Relaxed point defects in YZnAsO (P63mc)

Each is one defect in a periodic cell, named by the atoms that it adds and removes. Nearby atoms may have rearranged, and its site needn't be the most stable one. Unless it was free, the lattice is the bulk crystal's, which may come from another functional.

Zn in place of one O atom (As14O13Y14Zn15, charge +2), relaxed in r2SCAN+rVV10:
56
Lattice="1.9615 10.1924 0 -7.8461 6.7949 0 -1.9615 3.3975 10.5018" pbc="T T T"
Zn -1.934 3.393 0.117
Zn -3.964 6.756 0.119
Zn 0.014 6.832 0.123
Zn -5.849 10.093 0.119
Zn -1.884 10.262 0.113
Zn -4.016 13.627 0.088
As -1.95 5.671 0.821
As -3.815 9.041 0.807
As -5.915 12.376 0.816
As -2.004 12.547 0.799
As 0.008 2.173 0.93
As -5.955 5.689 0.981
As 0.071 9.101 0.971
Zn -5.901 17.007 2.303
Y -3.928 11.325 2.819
Y -0.054 4.46 2.914
Y -3.95 4.617 2.931
Y -1.861 7.908 2.917
Y -5.507 8.135 2.956
Y -0.395 11.541 2.957
Y -5.87 14.303 2.967
O -2.059 3.503 3.379
O -0.031 6.661 3.388
O -3.772 6.838 3.395
O -2.09 10.176 3.38
O -5.84 10.286 3.373
O -3.855 13.488 3.386
Zn -5.879 16.983 4.83
Zn -1.986 3.397 5.409
Zn -3.89 6.823 5.422
Zn -5.877 10.186 5.392
Zn -1.99 10.201 5.397
Zn -7.829 13.588 5.414
Zn -3.94 13.558 5.407
As 0.063 11.27 5.947
As -5.951 7.879 5.976
As -5.88 14.814 5.993
As -3.952 4.548 6.083
As -1.944 7.949 6.136
As -7.848 11.321 6.081
As -3.944 11.308 6.161
Y -1.962 5.677 8.044
Y -7.837 9.032 7.97
Y -1.993 12.463 8.006
Y -5.891 12.427 8.132
Y -7.848 15.864 8.117
Y -3.926 15.864 8.115
Y -3.914 9.073 8.179
O -1.961 3.361 8.47
O -3.906 6.79 8.613
O -5.933 10.141 8.62
O -1.917 10.252 8.625
O -7.843 13.559 8.62
O -3.892 13.607 8.621
O -5.903 17.029 8.598
Zn -1.955 3.368 10.358

Zn in place of one O atom (As14O13Y14Zn15, charge -2, atomic moments summing to 1.3 μB), loosely relaxed in r2SCAN+rVV10:
56
Lattice="1.9615 10.1924 0 -7.8461 6.7949 0 -1.9615 3.3975 10.5018" pbc="T T T"
Zn -1.975 3.456 -0.001
Zn -3.99 6.788 0.084
Zn -0.011 6.846 0.079
Zn -5.893 10.174 0.065
Zn -1.884 10.217 0.077
Zn -3.966 13.669 0.097
As -0.038 2.316 0.705
As -1.981 5.7 0.745
As -3.868 9.08 0.721
As -5.893 12.436 0.733
As -1.985 12.512 0.733
As -5.955 5.721 0.92
As 0.058 9.082 0.89
Zn -5.779 16.838 2.601
Y -0.014 4.532 2.834
Y -3.984 11.25 2.842
Y -3.953 4.56 2.871
Y -1.982 8.02 2.859
Y -0.208 11.542 2.872
Y -5.488 8.115 2.977
Y -5.893 14.139 3.049
O -5.973 10.234 3.331
O -1.98 10.271 3.328
O -1.994 3.538 3.364
O -3.729 6.705 3.382
O -0.201 6.72 3.384
O -3.752 13.469 3.389
Zn -5.82 16.855 4.955
Zn -5.91 10.197 5.335
Zn -1.952 10.227 5.331
Zn -1.969 3.388 5.378
Zn -3.881 6.809 5.384
Zn -0.048 6.772 5.384
Zn -3.905 13.542 5.388
As -5.922 7.895 6.015
As 0.093 11.272 5.973
As -3.929 4.538 6.105
As -1.957 7.976 6.135
As -7.865 11.32 6.121
As -3.936 11.284 6.127
As -5.895 14.685 6.102
Y -7.857 9.049 8.016
Y -1.98 5.695 8.122
Y -3.948 9.076 8.124
Y -5.887 12.456 8.124
Y -1.977 12.455 8.059
Y -7.844 15.865 8.104
Y -3.964 15.865 8.068
O -1.968 3.361 8.516
O -3.998 6.82 8.501
O -5.922 10.167 8.574
O -1.925 10.233 8.568
O -7.823 13.605 8.558
O -3.898 13.596 8.57
O -5.899 17.039 8.579
Zn -1.983 3.449 10.473

Zn in place of one O atom (As14O13Y14Zn15, charge -4), loosely relaxed in r2SCAN+rVV10:
56
Lattice="1.9615 10.1924 0 -7.8461 6.7949 0 -1.9615 3.3975 10.5018" pbc="T T T"
Zn -0.02 6.738 0.005
Zn -1.919 3.378 0.08
Zn -3.903 6.79 0.055
Zn -5.919 10.149 0.142
Zn -1.918 10.196 0.092
Zn -5.869 16.891 0.148
As -5.807 5.576 0.667
As -0.029 8.965 0.749
As -1.949 12.463 0.741
As -1.958 5.632 0.764
As -3.89 9.074 0.764
As -5.875 12.432 0.75
As -0.01 2.194 0.851
Y 0.021 4.46 2.822
Y -5.961 14.532 2.802
Zn -5.792 17.262 2.779
Y -4.013 4.452 2.888
Y -1.946 7.886 2.855
Y -3.757 11.366 2.868
Y -0.34 11.605 3.038
Y -5.426 8.236 3.073
O -1.961 10.054 3.344
O -4.012 13.634 3.33
O -1.948 3.656 3.39
O -3.78 6.673 3.402
O -0.073 6.675 3.357
O -5.821 10.434 3.411
Zn -5.954 17.068 5.07
Zn -1.948 10.17 5.339
Zn -3.974 13.583 5.322
Zn -1.993 3.435 5.384
Zn -3.918 6.761 5.396
Zn -5.88 10.251 5.403
Zn -7.846 13.539 5.357
As -5.921 14.774 6.039
As -3.981 4.51 6.138
As -5.915 7.937 6.112
As -1.954 7.906 6.106
As -3.89 11.336 6.113
As -0.024 11.357 6.142
As -7.866 11.309 6.183
Y -7.865 9.007 8.144
Y -3.961 9.042 8.121
Y -5.89 12.474 8.119
Y -7.858 15.811 8.076
Y -3.944 15.85 8.063
Y -1.973 5.63 8.178
Y -1.987 12.428 8.17
O -1.952 10.124 8.514
O -5.935 16.875 8.505
O -2.014 3.393 8.623
O -3.904 6.766 8.569
O -5.828 10.262 8.554
O -7.854 13.578 8.62
O -3.946 13.61 8.582
Zn -5.869 16.937 10.499

Zn in place of one O atom (As14O13Y14Zn15, charge +1, atomic moments summing to 0.7 μB), loosely relaxed in r2SCAN+rVV10:
56
Lattice="1.9615 10.1924 0 -7.8461 6.7949 0 -1.9615 3.3975 10.5018" pbc="T T T"
Zn -1.926 3.411 0.079
Zn -3.975 6.778 0.124
Zn 0.004 6.844 0.125
Zn -5.883 10.111 0.107
Zn -1.879 10.254 0.094
Zn -4.002 13.638 0.114
As -1.961 5.679 0.801
As -3.832 9.07 0.781
As -5.912 12.391 0.786
As -1.987 12.539 0.783
As -0.007 2.186 0.869
As -5.946 5.696 0.99
As 0.063 9.101 0.955
Zn -5.827 16.891 2.393
Y -3.932 11.337 2.806
Y -0.043 4.462 2.884
Y -3.936 4.618 2.921
Y -1.88 7.935 2.897
Y -0.327 11.517 2.92
Y -5.516 8.156 2.964
Y -5.887 14.21 3.032
O -2.047 3.49 3.369
O -0.101 6.659 3.401
O -3.765 6.82 3.39
O -2.069 10.206 3.375
O -5.872 10.29 3.366
O -3.798 13.492 3.403
Zn -5.872 16.963 4.846
Zn -1.982 3.387 5.396
Zn -3.888 6.823 5.411
Zn -5.888 10.196 5.387
Zn -1.984 10.208 5.392
Zn -7.857 13.582 5.422
Zn -3.921 13.558 5.417
As -5.944 7.885 5.983
As 0.068 11.266 5.954
As -5.885 14.784 6.017
As -3.938 4.55 6.096
As -1.952 7.958 6.146
As -7.858 11.319 6.094
As -3.943 11.303 6.161
Y -7.839 9.035 7.987
Y -1.989 12.464 8.028
Y -1.966 5.679 8.081
Y -5.895 12.44 8.13
Y -7.851 15.869 8.133
Y -3.936 15.871 8.109
Y -3.924 9.078 8.175
O -1.959 3.353 8.489
O -3.931 6.801 8.576
O -5.938 10.149 8.62
O -1.926 10.25 8.62
O -7.839 13.577 8.602
O -3.898 13.609 8.598
O -5.898 17.035 8.612
Zn 0.004 13.56 10.393

Zn in place of one O atom (As14O13Y14Zn15, charge -1, atomic moments summing to 0.6 μB), loosely relaxed in r2SCAN+rVV10:
56
Lattice="1.9615 10.1924 0 -7.8461 6.7949 0 -1.9615 3.3975 10.5018" pbc="T T T"
Zn -1.956 3.426 0.013
Zn -4.01 6.784 0.105
Zn -0.033 6.832 0.07
Zn -5.911 10.158 0.072
Zn -1.906 10.229 0.063
Zn -3.986 13.677 0.106
As -3.874 9.079 0.72
As -5.91 12.431 0.749
As -1.991 12.524 0.738
As -0.034 2.26 0.754
As -1.998 5.675 0.752
As 0.029 9.075 0.84
As -5.973 5.721 0.997
Zn -5.708 16.931 2.582
Y -0.049 4.47 2.816
Y -1.908 7.959 2.831
Y -3.896 11.296 2.77
Y -3.955 4.566 2.904
Y -0.236 11.494 2.879
Y -5.438 8.193 3.02
Y -5.902 14.237 3.025
O -2.013 10.19 3.322
O -5.913 10.325 3.337
O -2.013 3.51 3.357
O -3.717 6.748 3.389
O -0.121 6.672 3.381
O -3.821 13.472 3.391
Zn -5.801 16.904 4.933
Zn -5.896 10.23 5.348
Zn -1.96 10.201 5.334
Zn -1.977 3.376 5.376
Zn -3.871 6.799 5.394
Zn -0.041 6.777 5.392
Zn -3.918 13.547 5.4
As 0.083 11.26 5.943
As -5.903 7.92 6.01
As -3.935 4.53 6.098
As -1.951 7.962 6.137
As -7.869 11.321 6.101
As -3.92 11.29 6.135
As -5.897 14.722 6.061
Y -7.863 9.048 7.989
Y -1.979 5.685 8.113
Y -3.953 9.071 8.131
Y -5.897 12.451 8.12
Y -1.997 12.454 8.082
Y -7.853 15.865 8.108
Y -3.962 15.875 8.076
O -1.965 3.352 8.509
O -3.98 6.808 8.514
O -5.953 10.155 8.596
O -1.929 10.213 8.563
O -7.836 13.6 8.567
O -3.922 13.615 8.559
O -5.905 17.052 8.59
Zn -0.024 13.597 10.458

Zn in place of one O atom (As14O13Y14Zn15, charge -3, atomic moments summing to 0.7 μB), loosely relaxed in r2SCAN+rVV10:
56
Lattice="1.9615 10.1924 0 -7.8461 6.7949 0 -1.9615 3.3975 10.5018" pbc="T T T"
Zn -0.042 6.809 0.023
Zn -1.946 10.214 0.041
Zn -4.008 6.786 0.092
Zn -5.923 10.176 0.068
Zn -3.976 13.69 0.136
As -0.058 2.308 0.705
As -2.003 5.683 0.737
As -0.022 9.047 0.741
As -3.909 9.078 0.722
As -5.909 12.44 0.729
As -2 12.506 0.725
As -5.982 5.744 0.963
Zn -5.75 16.899 2.661
Y -0.007 4.55 2.835
Y -1.971 8.052 2.833
Y -3.989 11.239 2.847
Y -3.973 4.554 2.896
Y -0.181 11.535 2.856
Y -5.439 8.105 3.047
Y -5.889 14.2 3.025
O -5.983 10.228 3.342
O -1.953 10.28 3.321
O -1.98 3.551 3.368
O -3.675 6.699 3.397
O -0.199 6.754 3.36
O -3.751 13.454 3.4
Zn -5.665 16.817 4.972
Zn -5.903 10.218 5.338
Zn -1.923 10.228 5.327
Zn -1.965 3.372 5.378
Zn -3.852 6.788 5.392
Zn -0.046 6.782 5.354
Zn -3.916 13.541 5.391
As 0.144 11.252 5.945
As -3.927 4.52 6.116
As -5.865 7.927 6.074
As -1.945 7.973 6.14
As -7.863 11.333 6.114
As -3.915 11.281 6.133
As -5.899 14.681 6.119
Y -7.871 9.05 8.015
Y -1.985 5.689 8.128
Y -3.957 9.068 8.119
Y -1.997 12.449 8.099
Y -5.897 12.453 8.124
Y -7.837 15.856 8.095
Y -3.976 15.875 8.071
O -1.968 3.357 8.519
O -4 6.808 8.492
O -1.91 10.196 8.516
O -3.945 13.618 8.536
O -5.932 10.171 8.58
O -7.836 13.602 8.562
O -5.908 17.059 8.612
Zn -3.946 6.841 10.49
Zn -0.057 13.624 10.501

Zn in place of one As atom (As13O14Y14Zn15, charge +1), loosely relaxed in r2SCAN+rVV10:
56
Lattice="1.9615 10.1924 0 -7.8461 6.7949 0 -1.9615 3.3975 10.5018" pbc="T T T"
Zn -3.917 6.734 0.084
Zn 0.138 6.929 0.08
Zn -1.924 10.152 0.08
Zn -4.026 13.483 0.084
Zn -2.151 3.57 0.155
As 0.192 9.27 0.747
As -5.915 5.607 0.804
As -1.859 5.79 0.835
As -3.926 9.032 0.809
As -5.982 12.212 0.76
As -1.991 12.44 0.847
Zn -0.185 2.371 0.914
Y -3.979 4.544 2.887
Y -0.078 4.569 2.947
Y -5.84 7.902 2.919
Y -1.99 7.967 2.876
Y -3.989 11.317 2.857
Y -5.912 14.773 2.86
Y -0.063 11.394 2.96
O -0.017 6.88 3.308
O -5.945 10.133 3.302
O -2.012 10.203 3.321
O -3.988 13.589 3.305
O -5.872 17.075 3.306
O -2.079 3.474 3.399
O -3.921 6.798 3.36
Zn -5.873 10.152 5.317
Zn -1.979 10.201 5.326
Zn -7.829 13.621 5.323
Zn -3.959 13.571 5.311
Zn -5.865 17.019 5.32
Zn -1.998 3.413 5.395
Zn -3.909 6.783 5.368
As -7.824 11.323 6.002
As -0.008 11.318 6.05
As -5.877 14.759 6.048
As -3.985 4.532 6.092
As -5.867 7.913 6.108
As -1.965 7.947 6.061
As -3.937 11.321 6.056
Y -1.929 5.65 7.949
Y -7.813 9.018 8.069
Y -3.878 9.077 8.125
Y -5.849 12.436 8.056
Y -1.937 12.475 8.089
Y -7.847 15.832 8.082
Y -3.915 15.837 8.142
O -1.894 3.384 8.454
O -7.801 13.553 8.456
O -5.863 10.174 8.578
O -1.932 10.234 8.576
O -3.924 13.588 8.579
O -5.894 16.954 8.589
O -3.84 6.784 8.699
Zn -9.528 10.457 10.394
Zn -7.931 13.255 10.398

Zn in place of one As atom (As13O14Y14Zn15, charge +3), loosely relaxed in r2SCAN+rVV10:
56
Lattice="1.9615 10.1924 0 -7.8461 6.7949 0 -1.9615 3.3975 10.5018" pbc="T T T"
Zn 0.066 6.885 0.029
Zn -5.788 10.249 0.012
Zn -2.012 10.171 0.029
Zn -5.878 16.881 0.013
Zn -3.886 6.739 0.075
Zn -3.903 13.541 0.076
Zn -0.085 2.325 0.713
As -5.899 5.663 0.832
As -3.974 9.023 0.839
As -0.012 9.148 0.839
As -5.918 12.432 0.839
As -1.844 5.696 0.852
As -1.915 12.409 0.865
Y -3.908 4.506 2.899
Y -1.973 7.939 2.934
Y -3.97 11.321 2.891
Y -5.873 14.776 2.89
Y 0.017 4.65 2.989
Y -5.798 7.864 3.002
Y -0.094 11.275 3.001
O -1.851 3.35 3.274
O -5.973 10.129 3.286
O -3.932 13.598 3.302
O -5.886 17.094 3.299
O -3.883 6.754 3.371
O 0.014 6.873 3.358
O -2.028 10.185 3.354
Zn -1.925 3.381 5.298
Zn -5.888 10.162 5.307
Zn -3.955 13.582 5.297
Zn -5.895 17.014 5.328
Zn -3.912 6.766 5.385
Zn -1.997 10.224 5.364
Zn -7.824 13.629 5.367
As -3.927 4.484 6.009
As -1.969 7.955 6.05
As -7.829 11.33 6.03
As -5.884 7.923 6.078
As -3.964 11.335 6.052
As -0.011 11.336 6.074
As -5.875 14.755 6.067
Y -1.966 5.665 7.868
Y -7.832 9.063 8.093
Y -3.904 9.099 8.055
Y -5.902 12.437 8.068
Y -1.987 12.491 8.057
Y -3.944 15.834 8.05
Y -7.855 15.877 8.077
O -1.949 3.484 8.573
O -3.879 6.78 8.575
O -5.869 10.182 8.586
O -1.946 10.242 8.55
O -7.911 13.553 8.568
O -3.95 13.583 8.55
O -5.873 16.985 8.594
Zn -4.153 6.96 10.483

Zn in place of one As atom (As13O14Y14Zn15, charge -1), loosely relaxed in r2SCAN+rVV10:
56
Lattice="1.9615 10.1924 0 -7.8461 6.7949 0 -1.9615 3.3975 10.5018" pbc="T T T"
Zn -1.791 3.415 0.026
Zn -3.928 6.748 0.13
Zn 0.088 6.907 0.129
Zn -1.893 10.2 0.118
Zn -3.991 13.426 0.09
As -5.888 5.536 0.802
As -1.903 5.727 0.793
As -3.895 9.053 0.786
As 0.219 9.264 0.752
As -5.976 12.211 0.761
As -1.9 12.505 0.79
Zn -0.091 2.264 1.046
Y -3.959 4.553 2.838
Y -1.991 7.935 2.827
Y -3.924 11.316 2.821
Y -0.067 4.48 2.908
Y -5.959 7.949 2.872
Y 0.021 11.382 2.946
Y -5.906 14.719 2.852
O -3.916 6.799 3.326
O -0.025 6.853 3.31
O -5.838 10.21 3.335
O -1.989 10.182 3.322
O -3.961 13.566 3.319
O -2.082 3.461 3.393
O -5.886 16.903 3.389
Zn -3.937 6.803 5.324
Zn -0.021 6.815 5.318
Zn -5.882 10.194 5.325
Zn -1.985 10.192 5.324
Zn -3.95 13.57 5.326
Zn -2.012 3.419 5.393
Zn -5.882 16.965 5.378
As -7.857 11.333 6.034
As -3.985 4.548 6.094
As -5.898 7.939 6.082
As -1.987 7.944 6.079
As -3.929 11.325 6.101
As -0.02 11.321 6.061
As -5.9 14.704 6.095
Y -2.011 5.694 8.083
Y -7.849 9.042 8.085
Y -3.942 9.097 8.139
Y -5.882 12.456 8.108
Y -1.955 12.487 8.124
Y -7.887 15.836 8.11
Y -3.944 15.869 8.139
O -1.919 3.392 8.497
O -3.99 6.864 8.515
O -7.833 13.574 8.495
O -5.914 10.191 8.604
O -1.948 10.242 8.606
O -3.922 13.597 8.601
O -5.929 16.963 8.58
Zn -7.979 13.225 10.449
Zn -9.461 10.454 10.462

Zn in place of one As atom (As13O14Y14Zn15, charge -3), loosely relaxed in r2SCAN+rVV10:
56
Lattice="1.9615 10.1924 0 -7.8461 6.7949 0 -1.9615 3.3975 10.5018" pbc="T T T"
Zn -1.845 3.341 0.083
Zn -3.95 6.845 0.096
Zn -0.027 6.755 0.091
Zn -7.837 6.926 0.088
Zn -6.002 10.148 0.086
Zn -1.906 10.206 0.097
Zn -3.914 13.598 0.075
As -5.883 5.656 0.794
As -2.014 5.664 0.779
As 0.037 9.023 0.78
As -3.898 9.116 0.77
As -5.864 12.472 0.788
As -1.958 12.476 0.801
Zn 0.005 2.269 0.9
Y 0.003 4.411 2.706
Y -5.996 8.008 2.709
Y 0.128 11.39 2.716
Y -3.932 4.566 2.829
Y -1.962 7.935 2.784
Y -3.882 11.326 2.824
Y -5.902 14.691 2.824
O -2.048 3.456 3.347
O -3.889 6.796 3.314
O -0.021 6.844 3.32
O -1.997 10.167 3.321
O -5.805 10.259 3.347
O -3.926 13.592 3.328
O -5.884 16.891 3.347
Zn -1.975 3.412 5.332
Zn -3.937 6.812 5.3
Zn -0.032 6.775 5.307
Zn -5.894 10.223 5.331
Zn -1.953 10.165 5.309
Zn -3.906 13.595 5.334
Zn -5.889 16.973 5.329
As -3.933 4.556 6.109
As -5.904 7.947 6.066
As -1.979 7.917 6.119
As -7.862 11.329 6.108
As -3.91 11.332 6.098
As -0.011 11.328 6.072
As -5.898 14.704 6.078
Y -7.87 9.074 8.117
Y -3.953 9.062 8.121
Y -5.897 12.485 8.126
Y -1.959 12.456 8.122
Y -7.858 15.857 8.113
Y -3.929 15.875 8.115
Y -1.97 5.674 8.312
O -1.969 3.333 8.546
O -7.791 13.642 8.55
O -4.003 6.844 8.552
O -5.902 10.216 8.582
O -1.97 10.184 8.579
O -3.907 13.61 8.58
O -5.884 16.996 8.565

Zn in place of one As atom (As13O14Y14Zn15, charge +2, atomic moments summing to 0.5 μB), loosely relaxed in r2SCAN+rVV10:
56
Lattice="1.9615 10.1924 0 -7.8461 6.7949 0 -1.9615 3.3975 10.5018" pbc="T T T"
Zn -3.894 6.734 0.082
Zn 0.086 6.884 0.053
Zn -2.016 10.175 0.058
Zn -3.908 13.541 0.078
Zn -0.078 2.294 0.805
As -5.927 5.671 0.816
As -1.846 5.694 0.841
As -3.994 9.028 0.831
As 0.012 9.164 0.827
As -5.905 12.388 0.832
As -1.897 12.433 0.854
Y -3.931 4.532 2.904
Y -1.977 7.943 2.919
Y -3.941 11.321 2.888
Y -5.89 14.745 2.882
Y 0.002 4.573 2.984
Y -5.855 7.907 2.993
Y -0.032 11.328 2.994
O -1.964 3.42 3.335
O -0.004 6.842 3.33
O -5.9 10.173 3.324
O -1.995 10.191 3.331
O -3.934 13.595 3.308
O -5.883 17.014 3.323
O -3.908 6.782 3.351
Zn -1.959 3.401 5.341
Zn -5.88 10.179 5.331
Zn -1.981 10.208 5.336
Zn -7.838 13.61 5.336
Zn -3.941 13.589 5.307
Zn -5.888 16.991 5.333
Zn -3.912 6.785 5.362
As -3.942 4.518 6.046
As -7.837 11.331 6.04
As -5.885 7.924 6.07
As -1.964 7.95 6.05
As -3.939 11.338 6.054
As -0.011 11.328 6.058
As -5.882 14.736 6.06
Y -1.956 5.668 7.978
Y -7.829 9.054 8.078
Y -3.903 9.101 8.051
Y -5.892 12.44 8.07
Y -1.986 12.479 8.057
Y -3.94 15.837 8.059
Y -7.851 15.878 8.069
O -1.949 3.411 8.509
O -3.916 6.816 8.543
O -7.849 13.593 8.518
O -5.863 10.177 8.587
O -1.944 10.235 8.567
O -3.951 13.586 8.573
O -5.874 16.982 8.591
Zn -4.078 6.933 10.468
Zn -7.834 13.582 10.475
Zn -7.833 20.352 10.459

Zn in place of one As atom (As13O14Y14Zn15, charge -2, atomic moments summing to 0.6 μB), loosely relaxed in r2SCAN+rVV10:
56
Lattice="1.9615 10.1924 0 -7.8461 6.7949 0 -1.9615 3.3975 10.5018" pbc="T T T"
Zn -7.71 6.951 0.035
Zn -5.992 10.05 0.024
Zn -1.812 3.39 0.071
Zn -3.941 6.809 0.096
Zn 0.016 6.825 0.095
Zn -1.911 10.206 0.091
Zn -3.939 13.524 0.082
As -5.879 5.605 0.795
As -1.967 5.702 0.789
As -3.902 9.09 0.773
As 0.095 9.112 0.767
As -5.908 12.381 0.78
As -1.923 12.488 0.789
Zn -0.023 2.267 0.955
Y -0.024 4.446 2.803
Y -3.943 4.564 2.83
Y -1.97 7.942 2.801
Y -5.965 7.976 2.787
Y -3.899 11.327 2.821
Y 0.078 11.386 2.818
Y -5.902 14.701 2.828
O -3.899 6.801 3.321
O -0.023 6.845 3.316
O -5.817 10.237 3.342
O -1.993 10.18 3.317
O -3.937 13.583 3.324
O -5.884 16.899 3.348
O -2.06 3.46 3.363
Zn -3.938 6.811 5.314
Zn -0.027 6.799 5.312
Zn -5.887 10.214 5.33
Zn -1.967 10.181 5.311
Zn -3.922 13.591 5.33
Zn -5.883 16.97 5.333
Zn -1.993 3.414 5.353
As -3.951 4.558 6.105
As -5.905 7.947 6.069
As -1.983 7.933 6.099
As -7.865 11.331 6.074
As -3.917 11.333 6.096
As -0.01 11.325 6.054
As -5.899 14.708 6.082
Y -7.863 9.06 8.101
Y -3.952 9.077 8.126
Y -5.896 12.478 8.111
Y -1.96 12.468 8.116
Y -7.869 15.855 8.103
Y -3.936 15.879 8.125
Y -1.993 5.686 8.212
O -1.955 3.359 8.521
O -3.997 6.856 8.543
O -7.818 13.619 8.524
O -5.911 10.21 8.58
O -1.963 10.207 8.58
O -3.917 13.605 8.579
O -5.905 16.985 8.572

Zn in place of one Y atom (As14O14Y13Zn15, charge -1), relaxed in r2SCAN+rVV10:
56
Lattice="1.9615 10.1924 0 -7.8461 6.7949 0 -1.9615 3.3975 10.5018" pbc="T T T"
Zn -3.958 6.795 0.02
Zn -3.914 13.621 0.019
Zn -5.859 16.954 0.014
Zn -1.956 3.397 0.132
Zn -0.01 6.777 0.133
Zn -5.885 10.202 0.131
Zn -1.953 10.191 0.136
As -5.879 5.66 0.807
As 0.011 2.246 0.855
As -1.984 5.664 0.876
As 0.011 9.046 0.872
As -3.916 9.064 0.873
As -5.872 12.467 0.874
As -1.957 12.458 0.871
Y -3.937 4.543 2.844
Y 0.006 4.512 2.825
Y -5.888 7.925 2.819
Y -1.952 7.924 2.842
Y 0.022 11.33 2.825
Y -5.872 14.722 2.839
Y -3.906 11.326 2.85
O -1.954 3.391 3.342
O -3.947 6.833 3.34
O -0.017 6.761 3.346
O -5.897 10.181 3.346
O -1.916 10.198 3.347
O -3.926 13.594 3.281
O -5.879 17.004 3.342
Zn -2.005 3.418 5.325
Zn -3.901 6.795 5.321
Zn -5.847 10.21 5.329
Zn -1.968 10.163 5.328
Zn -7.852 13.612 5.323
Zn -3.922 13.591 5.268
Zn -5.881 16.95 5.329
As -3.961 4.549 6.017
As -3.896 11.349 6.021
As -5.885 14.693 6.024
As -5.879 7.927 6.14
As -1.968 7.92 6.082
As -7.855 11.331 6.141
As -0.005 11.331 6.143
Zn -7.84 9.071 7.05
Y -2.01 12.461 8.15
Y -2.014 5.684 8.157
Y -3.895 9.096 8.157
Y -5.867 12.497 8.155
Y -7.841 15.813 8.159
Y -3.908 15.82 8.155
O -2.38 3.622 8.639
O -3.924 6.821 8.631
O -1.95 10.184 8.63
O -5.501 10.435 8.635
O -7.86 13.589 8.63
O -3.923 13.591 8.622
O -5.871 16.53 8.637

Zn in place of one Y atom (As14O14Y13Zn15, charge -2, atomic moments summing to 0.6 μB), loosely relaxed in r2SCAN+rVV10:
56
Lattice="1.9615 10.1924 0 -7.8461 6.7949 0 -1.9615 3.3975 10.5018" pbc="T T T"
Zn -3.95 6.794 0.015
Zn -3.909 13.611 0.011
Zn -5.868 16.966 0.01
Zn -1.944 3.395 0.1
Zn -0.005 6.78 0.117
Zn -5.89 10.209 0.104
Zn -1.954 10.191 0.099
As -5.884 5.66 0.811
As 0.014 2.257 0.867
As -1.973 5.655 0.868
As 0.002 9.045 0.864
As -3.922 9.073 0.853
As -5.875 12.466 0.877
As -1.939 12.456 0.859
Y -3.931 4.545 2.846
Y -5.883 7.92 2.839
Y -1.952 7.93 2.847
Y 0.005 4.52 2.852
Y -3.911 11.313 2.857
Y 0.015 11.329 2.852
Y -5.879 14.722 2.855
O -1.955 3.394 3.339
O -3.934 6.828 3.323
O -0.018 6.776 3.336
O -5.897 10.177 3.345
O -1.935 10.193 3.331
O -3.923 13.589 3.267
O -5.879 16.999 3.334
Zn -1.965 3.397 5.34
Zn -3.961 6.835 5.324
Zn -5.887 10.185 5.347
Zn -1.913 10.205 5.332
Zn -7.862 13.544 5.335
Zn -3.917 13.585 5.264
Zn -5.885 16.982 5.344
As -3.945 4.552 5.974
As -1.969 7.932 6.035
As -3.905 11.332 5.983
As -5.886 14.696 5.983
As -5.923 7.94 6.148
As -7.85 11.289 6.142
As 0.023 11.345 6.135
Zn -7.843 9.07 7.668
Y -1.999 5.68 8.092
Y -3.899 9.091 8.104
Y -2.01 12.447 8.098
Y -5.875 12.507 8.111
Y -7.842 15.827 8.106
Y -3.888 15.825 8.109
O -3.902 6.822 8.599
O -1.955 10.17 8.612
O -5.429 10.481 8.647
O -7.873 13.605 8.604
O -3.923 13.59 8.581
O -5.864 16.445 8.646
O -2.47 3.671 8.657
